Relaxed structures from a DFT study of CH adsorbed on Pt(111)

They can include metastable forms and reference structures, such as a clean host or a free molecule. Learned potentials proposed many of the starting structures, and made any amorphous part.

A slab (CHPt76), relaxed in rev-vdW-DF2 with the first 38 atoms held:
78
Lattice="12.1874 0 0 -6.0937 10.5546 0 0 0 22.5" pbc="T T F"
Pt 0 0 6
Pt 4.811 0.555 6
Pt 9.622 1.111 6
Pt 2.245 1.667 6
Pt 7.056 2.222 6
Pt -0.321 2.777 6
Pt 4.49 3.333 6
Pt 9.301 3.889 6
Pt 1.924 4.444 6
Pt 6.735 5 6
Pt -0.641 5.555 6
Pt 4.169 6.111 6
Pt -3.207 6.666 6
Pt 1.604 7.222 6
Pt 6.414 7.777 6
Pt -0.962 8.333 6
Pt 3.849 8.888 6
Pt -3.528 9.444 6
Pt 1.283 9.999 6
Pt 3.207 0.37 8.283
Pt 8.018 0.926 8.283
Pt 0.641 1.481 8.283
Pt 5.452 2.037 8.283
Pt 10.263 2.592 8.283
Pt 2.886 3.148 8.283
Pt 7.697 3.703 8.283
Pt 0.321 4.259 8.283
Pt 5.132 4.814 8.283
Pt -2.245 5.37 8.283
Pt 2.566 5.925 8.283
Pt 7.377 6.481 8.283
Pt 0 7.036 8.283
Pt 4.811 7.592 8.283
Pt -2.566 8.147 8.283
Pt 2.245 8.703 8.283
Pt -5.132 9.258 8.283
Pt -0.321 9.814 8.283
Pt 4.49 10.369 8.283
Pt 1.608 0.178 10.539
Pt 6.421 0.75 10.536
Pt 11.234 1.279 10.539
Pt 3.86 1.863 10.54
Pt 8.667 2.403 10.538
Pt 1.284 2.96 10.534
Pt -1.286 4.07 10.537
Pt 3.533 4.631 10.539
Pt 0.95 5.739 10.539
Pt 3.208 7.401 10.538
Pt 0.631 8.513 10.534
Pt -1.925 9.631 10.538
Pt 2.898 10.171 10.534
Pt 6.112 3.545 10.565
Pt 8.337 5.189 10.579
Pt 5.785 6.294 10.577
Pt -1.632 6.846 10.565
Pt -4.17 7.952 10.578
Pt 5.472 9.043 10.564
Pt 0.009 0.006 12.838
Pt 4.829 0.569 12.828
Pt 9.631 1.099 12.832
Pt 2.249 1.686 12.827
Pt 7.069 2.223 12.833
Pt -0.305 2.778 12.829
Pt 4.499 3.342 12.836
Pt 9.342 3.844 12.833
Pt 1.921 4.442 12.826
Pt -0.636 5.555 12.837
Pt 4.12 6.111 12.832
Pt 1.597 7.233 12.829
Pt -0.952 8.34 12.835
Pt 3.848 8.892 12.837
Pt -3.498 9.5 12.831
Pt 1.291 10.002 12.819
Pt 6.723 4.955 12.979
Pt -3.146 6.678 12.977
Pt 6.387 7.827 12.976
C 7.384 6.49 14.06
H 7.384 6.49 15.162

A slab (CHPt76), relaxed in rev-vdW-DF2 with the first 38 atoms held:
78
Lattice="12.1874 0 0 -6.0937 10.5546 0 0 0 22.5" pbc="T T F"
Pt 0 0 6
Pt 4.811 0.555 6
Pt 9.622 1.111 6
Pt 2.245 1.667 6
Pt 7.056 2.222 6
Pt -0.321 2.777 6
Pt 4.49 3.333 6
Pt 9.301 3.889 6
Pt 1.924 4.444 6
Pt 6.735 5 6
Pt -0.641 5.555 6
Pt 4.169 6.111 6
Pt -3.207 6.666 6
Pt 1.604 7.222 6
Pt 6.414 7.777 6
Pt -0.962 8.333 6
Pt 3.849 8.888 6
Pt -3.528 9.444 6
Pt 1.283 9.999 6
Pt 3.207 0.37 8.283
Pt 8.018 0.926 8.283
Pt 0.641 1.481 8.283
Pt 5.452 2.037 8.283
Pt 10.263 2.592 8.283
Pt 2.886 3.148 8.283
Pt 7.697 3.703 8.283
Pt 0.321 4.259 8.283
Pt 5.132 4.814 8.283
Pt -2.245 5.37 8.283
Pt 2.566 5.925 8.283
Pt 7.377 6.481 8.283
Pt 0 7.036 8.283
Pt 4.811 7.592 8.283
Pt -2.566 8.147 8.283
Pt 2.245 8.703 8.283
Pt -5.132 9.258 8.283
Pt -0.321 9.814 8.283
Pt 4.49 10.369 8.283
Pt 1.604 0.18 10.542
Pt 6.419 0.743 10.539
Pt 11.229 1.29 10.539
Pt 3.853 1.852 10.531
Pt 8.659 2.407 10.541
Pt 1.289 2.965 10.541
Pt -1.287 4.072 10.539
Pt 0.967 5.738 10.541
Pt -1.604 6.848 10.531
Pt 0.65 8.512 10.538
Pt -1.926 9.624 10.538
Pt 2.892 10.178 10.531
Pt 6.1 3.53 10.564
Pt 3.539 4.639 10.564
Pt 8.326 5.183 10.564
Pt 5.776 6.293 10.568
Pt 3.22 7.393 10.564
Pt -4.181 7.955 10.563
Pt 5.46 9.058 10.563
Pt 0.001 0.019 12.841
Pt 4.825 0.55 12.829
Pt 9.626 1.128 12.832
Pt 2.245 1.668 12.829
Pt 7.064 2.218 12.842
Pt -0.316 2.786 12.827
Pt 4.477 3.291 12.827
Pt 9.318 3.89 12.844
Pt 1.923 4.446 12.842
Pt -0.624 5.556 12.833
Pt -3.148 6.675 12.826
Pt 1.604 7.231 12.844
Pt -0.951 8.346 12.83
Pt 3.824 8.937 12.829
Pt -3.515 9.453 12.839
Pt 1.282 10.002 12.833
Pt 6.772 4.967 12.964
Pt 4.129 6.109 12.964
Pt 6.441 7.833 12.963
C 5.783 6.305 14.052
H 5.783 6.305 15.153
